Relaxed structures: Pnnm CuSe2(010) on Immm RbO(011)

3 cells of CuSe2(010) on 3 of RbO(011), with [100] along [11-1]; the film is strained by +1.2% and +0.7% in the plane and −1.0% along its normal. The learned potential PET-MAD placed the film on the substrate, for up to three pairs of terminations. DFT then relaxed up to 6 Å on each side of the interface, with the rest of the substrate held and the rest of the film rigid, and the same atoms of each slab alone.

The interface (12 Cu, 24 O, 24 Rb and 24 Se atoms), relaxed in r2SCAN+rVV10:
84
Lattice="2.07 4.6033 0 -10.3501 4.6033 0 0 0 43.2" pbc="T T F"
Rb -0.013 1.628 6.843
Rb -6.223 6.231 6.843
Rb -2.083 6.231 6.843
O -8.296 4.455 7.399
O -4.156 4.455 7.399
O -0.016 4.455 7.399
O -8.297 5.443 8.547
O -4.157 5.443 8.547
O -0.017 5.443 8.547
Rb -6.222 3.648 9.088
Rb -2.082 3.648 9.088
Rb -8.292 8.251 9.088
Rb -8.28 5.509 11.41
Rb -4.14 5.509 11.41
Rb 0 5.509 11.41
O -6.21 3.704 11.947
O -2.07 3.704 11.947
O -8.28 8.307 11.947
O 0 0.08 13.103
O -6.21 4.683 13.103
O -2.07 4.683 13.103
Rb -4.14 2.878 13.639
Rb 0 2.878 13.639
Rb -6.21 7.481 13.639
Rb 0 0.149 15.951
Rb -6.21 4.752 15.951
Rb -2.07 4.752 15.951
O -4.14 2.947 16.487
O 0 2.947 16.487
O -6.21 7.55 16.487
O -8.28 3.926 17.643
O -4.14 3.926 17.643
O 0 3.927 17.643
Rb -2.072 2.125 18.188
Rb -8.272 6.726 18.192
Rb -4.136 6.724 18.203
Rb -8.187 4.009 20.537
Rb 0.043 3.997 20.506
Rb -4.11 3.998 20.553
O -2.04 2.152 21.02
O -8.185 6.771 21.025
O -4.096 6.744 21.088
O -6.142 3.15 22.133
O -2.022 3.156 22.08
O -8.218 7.793 22.067
Rb 0.073 1.381 22.814
Rb -1.997 5.939 22.985
Rb -6.154 6.144 23.118
Se -5.205 3.308 25.619
Se -8.651 4.773 25.629
Se -1.784 1.719 25.666
Cu 0.515 2.183 26.542
Cu -2.929 3.756 26.532
Cu -6.385 5.266 26.561
Se -3.992 5.99 26.761
Se -7.455 7.491 26.805
Se -0.54 4.439 26.867
Se 0.125 1.309 28.798
Se -3.337 2.86 28.792
Se -6.779 4.379 28.803
Cu -0.176 5.266 29.471
Cu -3.613 6.815 29.506
Cu -7.073 8.337 29.488
Se 0.918 3.073 30.132
Se -2.542 4.62 30.13
Se -5.978 6.151 30.123
Se -1.844 1.547 31.869
Se -5.294 3.082 31.869
Se -8.744 4.616 31.869
Cu 0.524 2.201 32.6
Cu -2.926 3.735 32.6
Cu -6.376 5.27 32.6
Se -0.559 4.402 33.217
Se -4.009 5.936 33.217
Se -7.459 7.471 33.217
Se 0.173 1.417 35.126
Se -3.277 2.952 35.126
Se -6.727 4.486 35.126
Cu -0.169 5.254 35.474
Cu -3.619 6.789 35.474
Cu -7.069 8.323 35.474
Se 0.997 3.243 36.377
Se -2.453 4.777 36.377
Se -5.903 6.312 36.377

The strained slab of Pnnm CuSe2(010) alone (12 Cu and 24 Se atoms), relaxed in r2SCAN+rVV10:
36
Lattice="2.07 4.6033 0 -10.3501 4.6033 0 0 0 24" pbc="T T F"
Se -1.764 1.71 6.646
Se -5.214 3.246 6.646
Se -8.664 4.781 6.646
Cu 0.523 2.195 7.532
Cu -2.927 3.73 7.532
Cu -6.377 5.265 7.532
Se -0.526 4.47 7.883
Se -3.975 6.005 7.884
Se -7.425 7.54 7.884
Se 0.13 1.324 9.799
Se -3.32 2.858 9.799
Se -6.77 4.394 9.799
Cu -0.168 5.264 10.459
Cu -3.618 6.799 10.459
Cu -7.068 8.333 10.459
Se 0.916 3.07 11.146
Se -2.534 4.604 11.146
Se -5.983 6.139 11.146
Se -1.841 1.541 12.848
Se -5.291 3.076 12.848
Se -8.741 4.61 12.848
Cu 0.528 2.195 13.579
Cu -2.922 3.73 13.579
Cu -6.372 5.264 13.579
Se -0.556 4.396 14.196
Se -4.005 5.931 14.196
Se -7.456 7.465 14.196
Se 0.176 1.412 16.106
Se -3.274 2.946 16.106
Se -6.724 4.481 16.106
Cu -0.165 5.249 16.453
Cu -3.615 6.783 16.453
Cu -7.065 8.318 16.453
Se 1 3.237 17.357
Se -2.45 4.771 17.357
Se -5.9 6.306 17.357
